Relaxed structures from a DFT study of the reaction Ga(CH3)2* → GaCH3* + CH3* (decomposition of an adsorbed fragment; the group's CH3 moves to a surface Si atom that is three or more bonds from its site, and its Ga atom bonds to a surface Si atom that is two bonds from its site) at the two atoms of one dimer (Si-Ga(CH3)2 and Si-CH3) on otherwise clean Si(001)-2×1

They can include metastable forms and reference structures, such as a clean host or a free molecule. Learned potentials proposed many of the starting structures, and made any amorphous part.

A slab (C3GaH41Si112), relaxed in r2SCAN+rVV10 with the first 64 atoms held:
157
Lattice="15.3748 0 0 0 15.3748 0 0 0 27.5" pbc="T T F"
H 1.922 0.789 6
H 5.766 0.789 6
H 9.609 0.789 6
H 13.453 0.789 6
H 1.922 3.055 6
H 5.766 3.055 6
H 9.609 3.055 6
H 13.453 3.055 6
H 1.922 4.633 6
H 5.766 4.633 6
H 9.609 4.633 6
H 13.453 4.633 6
H 1.922 6.899 6
H 5.766 6.899 6
H 9.609 6.899 6
H 13.453 6.899 6
H 1.922 8.476 6
H 5.766 8.476 6
H 9.609 8.476 6
H 13.453 8.476 6
H 1.922 10.742 6
H 5.766 10.742 6
H 9.609 10.742 6
H 13.453 10.742 6
H 1.922 12.32 6
H 5.766 12.32 6
H 9.609 12.32 6
H 13.453 12.32 6
H 1.922 14.586 6
H 5.766 14.586 6
H 9.609 14.586 6
H 13.453 14.586 6
Si 1.922 1.922 6.968
Si 5.766 1.922 6.968
Si 9.609 1.922 6.968
Si 13.453 1.922 6.968
Si 1.922 5.766 6.968
Si 5.766 5.766 6.968
Si 9.609 5.766 6.968
Si 13.453 5.766 6.968
Si 1.922 9.609 6.968
Si 5.766 9.609 6.968
Si 9.609 9.609 6.968
Si 13.453 9.609 6.968
Si 1.922 13.453 6.968
Si 5.766 13.453 6.968
Si 9.609 13.453 6.968
Si 13.453 13.453 6.968
Si 0 1.922 8.327
Si 3.844 1.922 8.327
Si 7.687 1.922 8.327
Si 11.531 1.922 8.327
Si 0 5.766 8.327
Si 3.844 5.766 8.327
Si 7.687 5.766 8.327
Si 11.531 5.766 8.327
Si 0 9.609 8.327
Si 3.844 9.609 8.327
Si 7.687 9.609 8.327
Si 11.531 9.609 8.327
Si 0 13.453 8.327
Si 3.844 13.453 8.327
Si 7.687 13.453 8.327
Si 11.531 13.453 8.327
Si 3.877 0.001 9.698
Si 7.65 0.001 9.699
Si 11.551 0.006 9.691
Si 15.318 0 9.677
Si 3.889 3.839 9.668
Si 7.657 3.845 9.672
Si 11.586 3.834 9.679
Si 15.346 3.841 9.688
Si 3.874 7.694 9.684
Si 7.647 7.689 9.686
Si 11.576 7.694 9.665
Si 15.331 7.688 9.671
Si 3.898 11.528 9.683
Si 7.652 11.528 9.685
Si 11.555 11.527 9.703
Si 15.341 11.533 9.692
Si 1.944 3.84 10.937
Si 9.619 3.826 10.921
Si 1.905 7.687 10.936
Si 9.626 7.702 10.922
Si 1.942 11.53 10.941
Si 1.896 15.372 10.938
Si 9.601 0.02 10.984
Si 9.588 11.512 10.982
Si 13.437 0.005 11.134
Si 5.768 3.835 11.109
Si 13.467 3.833 11.146
Si 5.753 7.707 11.139
Si 13.453 7.688 11.114
Si 5.779 11.522 11.147
Si 13.453 11.538 11.149
Si 5.767 0.001 11.166
Si 9.7 5.764 12.179
Si 1.909 1.919 12.265
Si 9.597 1.954 12.313
Si 1.936 5.764 12.26
Si 1.919 9.606 12.266
Si 9.551 9.577 12.307
Si 1.918 13.452 12.27
Si 9.601 13.453 12.29
Si 5.756 5.759 12.487
Si 13.475 5.774 12.521
Si 13.459 9.601 12.53
Si 5.761 1.943 12.56
Si 13.425 1.912 12.562
Si 5.782 9.611 12.585
Si 5.768 13.44 12.562
Si 13.443 13.467 12.555
Si 7.854 5.772 13.564
Si 11.447 5.765 13.745
Si 0.089 1.804 13.799
Si 11.387 1.895 13.817
Si 3.726 2.029 13.794
Si 3.755 5.656 13.793
Si 0.115 5.874 13.784
Si 0.102 9.492 13.799
Si 11.423 9.548 13.761
Si 3.735 9.718 13.801
Si 3.735 13.339 13.805
Si 7.791 13.349 13.828
Si 0.098 13.562 13.802
Si 11.42 13.568 13.822
Si 7.763 2.041 13.867
Si 7.795 9.616 13.893
Si 0.976 3.836 14.519
Si 2.861 7.684 14.529
Si 0.974 11.528 14.533
Si 10.518 11.546 14.547
Si 2.856 15.371 14.535
Si 8.683 0.006 14.569
Si 10.864 3.868 15.01
Si 8.457 4.002 15.041
Si 8.409 7.582 15.004
Si 10.806 7.645 15.012
Si 10.9 0.033 15.23
Si 3.197 3.843 15.242
Si 8.312 11.514 15.249
Si 0.634 7.677 15.258
Si 3.196 11.526 15.26
Si 0.632 15.373 15.26
Ga 7.457 5.796 16.385
H 12.656 4.018 16.73
H 12.624 7.682 16.711
C 11.578 3.848 16.757
H 5.078 6.579 16.82
C 11.532 7.721 16.75
H 11.398 2.874 17.218
H 11.237 8.652 17.238
C 5.743 5.881 17.333
H 11.122 4.613 17.387
H 5.261 4.908 17.407
H 11.178 6.89 17.361
H 5.932 6.271 18.336

A slab (C3GaH41Si112), relaxed in r2SCAN+rVV10 with the first 64 atoms held:
157
Lattice="15.3748 0 0 0 15.3748 0 0 0 27.5" pbc="T T F"
H 1.922 0.789 6
H 5.766 0.789 6
H 9.609 0.789 6
H 13.453 0.789 6
H 1.922 3.055 6
H 5.766 3.055 6
H 9.609 3.055 6
H 13.453 3.055 6
H 1.922 4.633 6
H 5.766 4.633 6
H 9.609 4.633 6
H 13.453 4.633 6
H 1.922 6.899 6
H 5.766 6.899 6
H 9.609 6.899 6
H 13.453 6.899 6
H 1.922 8.476 6
H 5.766 8.476 6
H 9.609 8.476 6
H 13.453 8.476 6
H 1.922 10.742 6
H 5.766 10.742 6
H 9.609 10.742 6
H 13.453 10.742 6
H 1.922 12.32 6
H 5.766 12.32 6
H 9.609 12.32 6
H 13.453 12.32 6
H 1.922 14.586 6
H 5.766 14.586 6
H 9.609 14.586 6
H 13.453 14.586 6
Si 1.922 1.922 6.968
Si 5.766 1.922 6.968
Si 9.609 1.922 6.968
Si 13.453 1.922 6.968
Si 1.922 5.766 6.968
Si 5.766 5.766 6.968
Si 9.609 5.766 6.968
Si 13.453 5.766 6.968
Si 1.922 9.609 6.968
Si 5.766 9.609 6.968
Si 9.609 9.609 6.968
Si 13.453 9.609 6.968
Si 1.922 13.453 6.968
Si 5.766 13.453 6.968
Si 9.609 13.453 6.968
Si 13.453 13.453 6.968
Si 0 1.922 8.327
Si 3.844 1.922 8.327
Si 7.687 1.922 8.327
Si 11.531 1.922 8.327
Si 0 5.766 8.327
Si 3.844 5.766 8.327
Si 7.687 5.766 8.327
Si 11.531 5.766 8.327
Si 0 9.609 8.327
Si 3.844 9.609 8.327
Si 7.687 9.609 8.327
Si 11.531 9.609 8.327
Si 0 13.453 8.327
Si 3.844 13.453 8.327
Si 7.687 13.453 8.327
Si 11.531 13.453 8.327
Si 3.878 0.001 9.698
Si 7.65 0.001 9.699
Si 11.551 0.006 9.691
Si 15.318 0 9.677
Si 3.889 3.839 9.668
Si 7.657 3.844 9.672
Si 11.586 3.834 9.679
Si 15.345 3.84 9.688
Si 3.875 7.694 9.684
Si 7.648 7.689 9.687
Si 11.577 7.694 9.665
Si 15.331 7.688 9.67
Si 3.898 11.528 9.683
Si 7.651 11.528 9.685
Si 11.554 11.527 9.703
Si 15.341 11.533 9.692
Si 1.943 3.84 10.936
Si 9.619 3.825 10.922
Si 1.905 7.688 10.936
Si 9.627 7.702 10.923
Si 1.942 11.531 10.941
Si 1.896 15.372 10.939
Si 9.602 0.019 10.983
Si 9.586 11.512 10.981
Si 13.437 0.005 11.135
Si 5.769 3.834 11.108
Si 13.467 3.833 11.147
Si 5.754 7.707 11.14
Si 13.453 7.688 11.115
Si 5.779 11.522 11.147
Si 13.453 11.538 11.15
Si 5.767 0.001 11.166
Si 9.701 5.764 12.18
Si 1.91 1.92 12.265
Si 9.598 1.953 12.314
Si 1.934 5.764 12.258
Si 1.919 9.607 12.266
Si 9.549 9.578 12.308
Si 1.917 13.452 12.27
Si 9.598 13.453 12.29
Si 5.757 5.759 12.487
Si 13.475 5.774 12.522
Si 13.459 9.6 12.53
Si 5.762 1.943 12.56
Si 13.425 1.911 12.563
Si 5.782 9.612 12.585
Si 5.768 13.439 12.562
Si 13.442 13.467 12.555
Si 7.855 5.772 13.564
Si 11.447 5.764 13.747
Si 0.09 1.805 13.8
Si 11.387 1.891 13.817
Si 3.727 2.029 13.794
Si 3.753 5.655 13.788
Si 0.116 5.873 13.784
Si 0.102 9.492 13.799
Si 11.423 9.546 13.761
Si 3.735 9.718 13.801
Si 3.734 13.338 13.805
Si 7.789 13.347 13.83
Si 0.098 13.562 13.802
Si 11.418 13.568 13.822
Si 7.763 2.041 13.867
Si 7.794 9.618 13.895
Si 0.979 3.836 14.52
Si 2.862 7.684 14.529
Si 0.975 11.528 14.533
Si 10.513 11.545 14.541
Si 2.857 15.371 14.535
Si 8.682 0.005 14.568
Si 10.864 3.865 15.01
Si 8.456 4.004 15.041
Si 8.405 7.581 15.003
Si 10.802 7.643 15.012
Si 10.899 0.03 15.233
Si 3.202 3.843 15.244
Si 0.635 7.677 15.258
Si 3.197 11.526 15.261
Si 8.31 11.514 15.255
Si 0.633 15.373 15.26
Ga 7.468 5.796 16.4
H 12.664 3.948 16.723
H 4.984 6.224 16.672
H 12.617 7.681 16.716
C 11.578 3.837 16.756
C 11.525 7.724 16.752
H 11.349 2.881 17.233
H 11.233 8.659 17.235
H 11.167 4.636 17.374
C 5.761 5.885 17.361
H 11.166 6.898 17.367
H 5.469 4.918 17.768
H 5.849 6.618 18.164

A slab (C3GaH41Si112), relaxed in r2SCAN+rVV10 with the first 64 atoms held:
157
Lattice="15.3748 0 0 0 15.3748 0 0 0 27.5" pbc="T T F"
H 1.922 0.789 6
H 5.766 0.789 6
H 9.609 0.789 6
H 13.453 0.789 6
H 1.922 3.055 6
H 5.766 3.055 6
H 9.609 3.055 6
H 13.453 3.055 6
H 1.922 4.633 6
H 5.766 4.633 6
H 9.609 4.633 6
H 13.453 4.633 6
H 1.922 6.899 6
H 5.766 6.899 6
H 9.609 6.899 6
H 13.453 6.899 6
H 1.922 8.476 6
H 5.766 8.476 6
H 9.609 8.476 6
H 13.453 8.476 6
H 1.922 10.742 6
H 5.766 10.742 6
H 9.609 10.742 6
H 13.453 10.742 6
H 1.922 12.32 6
H 5.766 12.32 6
H 9.609 12.32 6
H 13.453 12.32 6
H 1.922 14.586 6
H 5.766 14.586 6
H 9.609 14.586 6
H 13.453 14.586 6
Si 1.922 1.922 6.968
Si 5.766 1.922 6.968
Si 9.609 1.922 6.968
Si 13.453 1.922 6.968
Si 1.922 5.766 6.968
Si 5.766 5.766 6.968
Si 9.609 5.766 6.968
Si 13.453 5.766 6.968
Si 1.922 9.609 6.968
Si 5.766 9.609 6.968
Si 9.609 9.609 6.968
Si 13.453 9.609 6.968
Si 1.922 13.453 6.968
Si 5.766 13.453 6.968
Si 9.609 13.453 6.968
Si 13.453 13.453 6.968
Si 0 1.922 8.327
Si 3.844 1.922 8.327
Si 7.687 1.922 8.327
Si 11.531 1.922 8.327
Si 0 5.766 8.327
Si 3.844 5.766 8.327
Si 7.687 5.766 8.327
Si 11.531 5.766 8.327
Si 0 9.609 8.327
Si 3.844 9.609 8.327
Si 7.687 9.609 8.327
Si 11.531 9.609 8.327
Si 0 13.453 8.327
Si 3.844 13.453 8.327
Si 7.687 13.453 8.327
Si 11.531 13.453 8.327
Si 3.868 0.002 9.694
Si 7.631 0.003 9.693
Si 11.532 0.005 9.696
Si 3.9 3.838 9.674
Si 7.667 3.843 9.678
Si 11.596 3.837 9.674
Si 15.359 3.842 9.682
Si 3.861 7.692 9.679
Si 7.637 7.687 9.68
Si 11.566 7.696 9.671
Si 15.319 7.69 9.677
Si 3.907 11.529 9.687
Si 7.67 11.53 9.691
Si 11.573 11.525 9.698
Si 15.349 11.531 9.689
Si 15.309 15.373 9.679
Si 1.952 3.84 10.94
Si 9.64 3.833 10.922
Si 1.896 7.688 10.937
Si 9.605 7.707 10.922
Si 1.948 11.53 10.941
Si 1.89 15.371 10.937
Si 9.57 0.025 10.984
Si 9.618 11.516 10.982
Si 5.781 3.826 11.123
Si 13.482 3.842 11.13
Si 5.739 7.698 11.124
Si 13.439 7.696 11.13
Si 13.469 11.527 11.149
Si 13.421 15.368 11.134
Si 5.748 0.008 11.161
Si 5.795 11.529 11.151
Si 9.701 5.771 12.182
Si 1.911 1.917 12.265
Si 9.547 1.961 12.31
Si 1.935 5.765 12.262
Si 1.915 9.607 12.268
Si 9.602 9.583 12.308
Si 1.915 13.451 12.268
Si 9.599 13.458 12.29
Si 13.451 1.917 12.532
Si 5.755 5.762 12.487
Si 13.475 5.769 12.521
Si 5.778 1.933 12.58
Si 5.762 9.601 12.562
Si 13.434 9.606 12.559
Si 5.765 13.452 12.561
Si 13.443 13.453 12.554
Si 7.853 5.767 13.566
Si 11.448 5.772 13.748
Si 0.094 1.804 13.8
Si 3.729 2.021 13.794
Si 11.415 1.985 13.768
Si 3.754 5.655 13.794
Si 0.114 5.874 13.786
Si 0.096 9.497 13.801
Si 11.396 9.637 13.806
Si 3.729 9.716 13.803
Si 3.73 13.343 13.805
Si 11.42 13.351 13.822
Si 0.099 13.554 13.803
Si 7.787 13.554 13.827
Si 7.787 1.931 13.892
Si 7.769 9.503 13.862
Si 0.976 3.838 14.514
Si 2.859 7.681 14.533
Si 0.982 11.524 14.535
Si 2.843 15.371 14.537
Si 8.695 11.531 14.571
Si 10.504 15.365 14.552
Si 10.798 3.894 15.018
Si 8.397 3.962 15.015
Si 8.471 7.545 15.033
Si 10.872 7.673 15.005
Si 8.295 0.025 15.238
Si 3.194 3.837 15.236
Si 10.915 11.502 15.216
Si 0.633 7.681 15.257
Si 3.207 11.529 15.264
Si 0.618 15.368 15.264
Ga 7.456 5.77 16.377
H 12.607 3.907 16.73
C 11.589 7.705 16.748
H 12.68 7.658 16.707
C 11.519 3.815 16.76
H 5.128 6.696 16.814
H 11.268 2.86 17.227
H 11.308 8.635 17.247
H 5.182 4.982 17.3
C 5.731 5.923 17.295
H 11.121 4.614 17.386
H 11.228 6.87 17.35
H 5.921 6.236 18.324

A slab (C3GaH41Si112), relaxed in r2SCAN+rVV10 with the first 64 atoms held:
157
Lattice="15.3748 0 0 0 15.3748 0 0 0 27.5" pbc="T T F"
H 1.922 0.789 6
H 5.766 0.789 6
H 9.609 0.789 6
H 13.453 0.789 6
H 1.922 3.055 6
H 5.766 3.055 6
H 9.609 3.055 6
H 13.453 3.055 6
H 1.922 4.633 6
H 5.766 4.633 6
H 9.609 4.633 6
H 13.453 4.633 6
H 1.922 6.899 6
H 5.766 6.899 6
H 9.609 6.899 6
H 13.453 6.899 6
H 1.922 8.476 6
H 5.766 8.476 6
H 9.609 8.476 6
H 13.453 8.476 6
H 1.922 10.742 6
H 5.766 10.742 6
H 9.609 10.742 6
H 13.453 10.742 6
H 1.922 12.32 6
H 5.766 12.32 6
H 9.609 12.32 6
H 13.453 12.32 6
H 1.922 14.586 6
H 5.766 14.586 6
H 9.609 14.586 6
H 13.453 14.586 6
Si 1.922 1.922 6.968
Si 5.766 1.922 6.968
Si 9.609 1.922 6.968
Si 13.453 1.922 6.968
Si 1.922 5.766 6.968
Si 5.766 5.766 6.968
Si 9.609 5.766 6.968
Si 13.453 5.766 6.968
Si 1.922 9.609 6.968
Si 5.766 9.609 6.968
Si 9.609 9.609 6.968
Si 13.453 9.609 6.968
Si 1.922 13.453 6.968
Si 5.766 13.453 6.968
Si 9.609 13.453 6.968
Si 13.453 13.453 6.968
Si 0 1.922 8.327
Si 3.844 1.922 8.327
Si 7.687 1.922 8.327
Si 11.531 1.922 8.327
Si 0 5.766 8.327
Si 3.844 5.766 8.327
Si 7.687 5.766 8.327
Si 11.531 5.766 8.327
Si 0 9.609 8.327
Si 3.844 9.609 8.327
Si 7.687 9.609 8.327
Si 11.531 9.609 8.327
Si 0 13.453 8.327
Si 3.844 13.453 8.327
Si 7.687 13.453 8.327
Si 11.531 13.453 8.327
Si 3.868 0.002 9.694
Si 7.63 0.003 9.693
Si 11.531 0.004 9.696
Si 3.901 3.837 9.673
Si 7.667 3.843 9.678
Si 11.597 3.837 9.674
Si 15.359 3.842 9.682
Si 3.861 7.692 9.679
Si 7.637 7.687 9.68
Si 11.566 7.697 9.671
Si 15.318 7.69 9.676
Si 3.907 11.53 9.687
Si 7.671 11.53 9.691
Si 11.574 11.525 9.698
Si 15.349 11.531 9.689
Si 15.309 15.373 9.679
Si 1.952 3.84 10.938
Si 9.64 3.833 10.922
Si 1.895 7.688 10.936
Si 9.605 7.707 10.922
Si 1.949 11.531 10.941
Si 1.889 15.371 10.936
Si 9.57 0.024 10.984
Si 9.618 11.516 10.981
Si 5.781 3.825 11.124
Si 13.482 3.842 11.131
Si 5.74 7.698 11.124
Si 13.438 7.697 11.13
Si 13.469 11.527 11.149
Si 13.421 15.368 11.134
Si 5.748 0.008 11.162
Si 5.796 11.529 11.151
Si 9.702 5.77 12.182
Si 1.913 1.917 12.263
Si 9.546 1.961 12.31
Si 1.935 5.765 12.261
Si 1.915 9.607 12.267
Si 9.602 9.583 12.308
Si 1.917 13.453 12.269
Si 9.598 13.457 12.29
Si 13.452 1.917 12.533
Si 5.756 5.762 12.487
Si 13.475 5.77 12.521
Si 5.779 1.933 12.582
Si 5.763 9.601 12.562
Si 13.433 9.606 12.559
Si 5.766 13.452 12.563
Si 13.443 13.453 12.554
Si 7.854 5.766 13.566
Si 11.448 5.773 13.748
Si 0.096 1.803 13.799
Si 3.729 2.02 13.793
Si 11.415 1.984 13.767
Si 3.754 5.653 13.792
Si 0.115 5.874 13.785
Si 0.096 9.496 13.8
Si 11.395 9.639 13.808
Si 3.73 9.714 13.802
Si 3.733 13.343 13.808
Si 11.418 13.349 13.822
Si 0.099 13.555 13.803
Si 7.789 13.554 13.829
Si 7.788 1.93 13.895
Si 7.771 9.505 13.862
Si 0.978 3.838 14.517
Si 2.858 7.679 14.531
Si 0.983 11.524 14.535
Si 2.845 15.37 14.541
Si 10.5 15.364 14.549
Si 8.697 11.532 14.573
Si 10.801 3.894 15.017
Si 8.398 3.963 15.015
Si 8.469 7.545 15.031
Si 10.871 7.674 15.006
Si 8.293 0.023 15.245
Si 3.197 3.836 15.236
Si 10.917 11.503 15.223
Si 0.632 7.679 15.257
Si 3.207 11.526 15.263
Si 0.619 15.369 15.265
Ga 7.453 5.773 16.379
H 12.619 3.845 16.717
H 5.085 6.619 16.721
H 12.667 7.598 16.722
C 11.528 3.813 16.755
C 11.58 7.706 16.753
H 11.228 2.883 17.242
H 11.348 8.663 17.226
C 5.718 5.926 17.281
H 11.18 4.646 17.367
H 5.214 4.965 17.371
H 11.168 6.909 17.372
H 5.885 6.347 18.276

A slab (C3GaH41Si112), relaxed in r2SCAN+rVV10 with the first 64 atoms held:
157
Lattice="15.3748 0 0 0 15.3748 0 0 0 27.5" pbc="T T F"
H 1.922 0.789 6
H 5.766 0.789 6
H 9.609 0.789 6
H 13.453 0.789 6
H 1.922 3.055 6
H 5.766 3.055 6
H 9.609 3.055 6
H 13.453 3.055 6
H 1.922 4.633 6
H 5.766 4.633 6
H 9.609 4.633 6
H 13.453 4.633 6
H 1.922 6.899 6
H 5.766 6.899 6
H 9.609 6.899 6
H 13.453 6.899 6
H 1.922 8.476 6
H 5.766 8.476 6
H 9.609 8.476 6
H 13.453 8.476 6
H 1.922 10.742 6
H 5.766 10.742 6
H 9.609 10.742 6
H 13.453 10.742 6
H 1.922 12.32 6
H 5.766 12.32 6
H 9.609 12.32 6
H 13.453 12.32 6
H 1.922 14.586 6
H 5.766 14.586 6
H 9.609 14.586 6
H 13.453 14.586 6
Si 1.922 1.922 6.968
Si 5.766 1.922 6.968
Si 9.609 1.922 6.968
Si 13.453 1.922 6.968
Si 1.922 5.766 6.968
Si 5.766 5.766 6.968
Si 9.609 5.766 6.968
Si 13.453 5.766 6.968
Si 1.922 9.609 6.968
Si 5.766 9.609 6.968
Si 9.609 9.609 6.968
Si 13.453 9.609 6.968
Si 1.922 13.453 6.968
Si 5.766 13.453 6.968
Si 9.609 13.453 6.968
Si 13.453 13.453 6.968
Si 0 1.922 8.327
Si 3.844 1.922 8.327
Si 7.687 1.922 8.327
Si 11.531 1.922 8.327
Si 0 5.766 8.327
Si 3.844 5.766 8.327
Si 7.687 5.766 8.327
Si 11.531 5.766 8.327
Si 0 9.609 8.327
Si 3.844 9.609 8.327
Si 7.687 9.609 8.327
Si 11.531 9.609 8.327
Si 0 13.453 8.327
Si 3.844 13.453 8.327
Si 7.687 13.453 8.327
Si 11.531 13.453 8.327
Si 3.876 -0.001 9.692
Si 15.314 0.004 9.678
Si 3.912 3.845 9.686
Si 7.676 3.842 9.698
Si 11.57 3.848 9.702
Si 15.35 3.844 9.692
Si 3.864 7.682 9.676
Si 7.637 7.687 9.679
Si 11.564 7.679 9.671
Si 15.325 7.684 9.672
Si 3.897 11.537 9.669
Si 7.659 11.533 9.673
Si 11.59 11.539 9.672
Si 15.361 11.535 9.678
Si 7.644 15.368 9.701
Si 11.531 15.369 9.702
Si 1.896 0.009 10.934
Si 1.953 3.846 10.94
Si 9.607 7.63 10.926
Si 1.899 7.684 10.936
Si 1.951 11.536 10.938
Si 9.63 11.545 10.919
Si 9.622 3.841 10.996
Si 9.584 15.362 11.015
Si 13.426 0.025 11.131
Si 5.739 7.665 11.122
Si 13.445 7.667 11.118
Si 13.479 11.543 11.121
Si 5.773 11.553 11.118
Si 5.754 0.006 11.162
Si 5.795 3.844 11.153
Si 13.467 3.85 11.15
Si 9.663 9.593 12.153
Si 1.922 1.925 12.27
Si 9.587 1.919 12.341
Si 1.918 5.767 12.27
Si 9.593 5.769 12.323
Si 1.934 9.61 12.256
Si 9.535 13.397 12.339
Si 1.916 13.461 12.257
Si 5.735 9.611 12.47
Si 13.505 9.606 12.487
Si 13.481 13.471 12.518
Si 5.79 1.928 12.576
Si 13.436 1.93 12.566
Si 5.783 5.77 12.567
Si 13.425 5.772 12.561
Si 5.767 13.449 12.567
Si 7.822 9.6 13.557
Si 11.475 9.544 13.687
Si 0.1 1.823 13.799
Si 3.745 2.037 13.801
Si 3.743 5.659 13.798
Si 11.393 5.723 13.812
Si 0.093 5.878 13.795
Si 0.121 9.498 13.786
Si 3.748 9.719 13.791
Si 3.728 13.361 13.789
Si 11.473 13.509 13.798
Si 0.109 13.582 13.801
Si 7.804 1.912 13.85
Si 11.427 2.085 13.856
Si 7.794 5.769 13.857
Si 7.755 13.485 13.897
Si 2.85 0.016 14.536
Si 0.982 3.853 14.537
Si 2.86 7.688 14.527
Si 0.974 11.54 14.515
Si 10.592 11.511 14.523
Si 10.462 0.09 14.574
Si 10.838 7.698 14.995
Si 8.44 7.787 14.971
Si 8.299 11.43 15.024
Si 8.432 3.845 15.083
Si 8.245 0.013 15.226
Si 10.86 3.901 15.24
Si 3.194 11.542 15.23
Si 0.624 0.015 15.267
Si 3.208 3.85 15.257
Si 0.633 7.69 15.256
Ga 7.491 9.51 16.38
H 6.555 3.849 16.722
C 11.54 7.789 16.74
H 12.633 7.792 16.709
C 7.645 3.847 16.798
H 5.21 8.657 17.119
H 5.224 10.441 17.161
H 11.22 6.919 17.317
H 11.204 8.692 17.254
H 7.951 2.959 17.355
H 7.956 4.73 17.361
C 5.8 9.54 17.369
H 6.032 9.509 18.436

A slab (C3GaH41Si112), relaxed in r2SCAN+rVV10 with the first 64 atoms held:
157
Lattice="15.3748 0 0 0 15.3748 0 0 0 27.5" pbc="T T F"
H 1.922 0.789 6
H 5.766 0.789 6
H 9.609 0.789 6
H 13.453 0.789 6
H 1.922 3.055 6
H 5.766 3.055 6
H 9.609 3.055 6
H 13.453 3.055 6
H 1.922 4.633 6
H 5.766 4.633 6
H 9.609 4.633 6
H 13.453 4.633 6
H 1.922 6.899 6
H 5.766 6.899 6
H 9.609 6.899 6
H 13.453 6.899 6
H 1.922 8.476 6
H 5.766 8.476 6
H 9.609 8.476 6
H 13.453 8.476 6
H 1.922 10.742 6
H 5.766 10.742 6
H 9.609 10.742 6
H 13.453 10.742 6
H 1.922 12.32 6
H 5.766 12.32 6
H 9.609 12.32 6
H 13.453 12.32 6
H 1.922 14.586 6
H 5.766 14.586 6
H 9.609 14.586 6
H 13.453 14.586 6
Si 1.922 1.922 6.968
Si 5.766 1.922 6.968
Si 9.609 1.922 6.968
Si 13.453 1.922 6.968
Si 1.922 5.766 6.968
Si 5.766 5.766 6.968
Si 9.609 5.766 6.968
Si 13.453 5.766 6.968
Si 1.922 9.609 6.968
Si 5.766 9.609 6.968
Si 9.609 9.609 6.968
Si 13.453 9.609 6.968
Si 1.922 13.453 6.968
Si 5.766 13.453 6.968
Si 9.609 13.453 6.968
Si 13.453 13.453 6.968
Si 0 1.922 8.327
Si 3.844 1.922 8.327
Si 7.687 1.922 8.327
Si 11.531 1.922 8.327
Si 0 5.766 8.327
Si 3.844 5.766 8.327
Si 7.687 5.766 8.327
Si 11.531 5.766 8.327
Si 0 9.609 8.327
Si 3.844 9.609 8.327
Si 7.687 9.609 8.327
Si 11.531 9.609 8.327
Si 0 13.453 8.327
Si 3.844 13.453 8.327
Si 7.687 13.453 8.327
Si 11.531 13.453 8.327
Si 15.312 0 9.677
Si 3.908 3.845 9.684
Si 7.667 3.845 9.689
Si 11.568 3.85 9.696
Si 15.35 3.844 9.689
Si 3.863 7.682 9.676
Si 7.641 7.684 9.682
Si 11.563 7.678 9.673
Si 15.323 7.685 9.673
Si 3.902 11.537 9.672
Si 7.671 11.534 9.68
Si 11.594 11.539 9.675
Si 15.359 11.533 9.683
Si 3.873 15.372 9.693
Si 7.638 15.373 9.698
Si 11.525 15.37 9.701
Si 1.892 0.003 10.934
Si 1.95 3.845 10.939
Si 1.899 7.688 10.935
Si 9.608 7.654 10.934
Si 1.954 11.535 10.938
Si 9.642 11.551 10.93
Si 9.614 3.863 10.978
Si 9.572 15.361 11.007
Si 13.423 0.001 11.129
Si 5.791 3.845 11.149
Si 13.465 3.848 11.142
Si 5.739 7.672 11.12
Si 13.443 7.681 11.12
Si 5.781 11.55 11.122
Si 13.479 11.536 11.132
Si 5.751 15.368 11.161
Si 9.688 9.604 12.171
Si 1.92 1.922 12.266
Si 9.567 1.939 12.296
Si 1.918 5.768 12.265
Si 9.576 5.779 12.321
Si 1.936 9.61 12.261
Si 9.549 13.416 12.337
Si 1.915 13.459 12.262
Si 13.457 1.918 12.54
Si 13.447 5.773 12.545
Si 5.752 9.61 12.478
Si 13.482 9.604 12.515
Si 13.456 13.458 12.539
Si 5.775 1.922 12.561
Si 5.771 5.774 12.559
Si 5.78 13.441 12.58
Si 7.843 9.599 13.559
Si 11.449 9.583 13.722
Si 0.104 1.815 13.801
Si 7.794 1.893 13.826
Si 3.739 2.032 13.798
Si 11.429 1.972 13.788
Si 3.737 5.662 13.794
Si 11.413 5.787 13.788
Si 0.101 5.879 13.797
Si 0.116 9.498 13.786
Si 3.757 9.72 13.792
Si 3.732 13.356 13.791
Si 11.431 13.402 13.799
Si 0.101 13.571 13.799
Si 7.775 5.805 13.859
Si 7.779 13.44 13.907
Si 2.849 0.007 14.535
Si 0.983 3.848 14.532
Si 2.861 7.694 14.528
Si 0.977 11.535 14.519
Si 10.466 15.373 14.565
Si 10.747 11.465 14.915
Si 10.738 3.871 14.961
Si 10.829 7.72 15.008
Si 8.426 7.802 15.007
Si 8.366 11.399 15.028
Si 8.333 3.843 15.056
Si 8.258 0.002 15.205
Si 3.197 11.539 15.233
Si 0.623 0.004 15.265
Si 3.208 3.848 15.251
Si 0.635 7.693 15.257
Ga 7.447 9.569 16.382
H 12.637 7.735 16.712
H 6.578 3.838 16.804
C 7.671 3.834 16.817
C 11.545 7.759 16.75
H 5.183 8.592 17.036
H 5.143 10.369 17.197
H 8.004 2.94 17.348
H 11.202 6.898 17.328
H 11.238 8.67 17.269
C 5.745 9.474 17.349
H 8.012 4.714 17.365
H 5.969 9.376 18.414
